Relaxed crystal structures

Li2SnSe3 (Cmc21), relaxed in r2SCAN+rVV10:
{"group": "Cmc2_1", "cell": {"a": 4.095, "b": 21.743, "c": 6.797}, "sites": [["Sn", "4a", 0, 0.8814, 0], ["Li", "4a", 0, 0.2229, 0.9873], ["Li", "4a", 0, 0.5586, 0.9764], ["Se", "4a", 0, 0.1121, 0.8656], ["Se", "4a", 0, 0.4446, 0.8623], ["Se", "4a", 0, 0.7773, 0.8586]]}
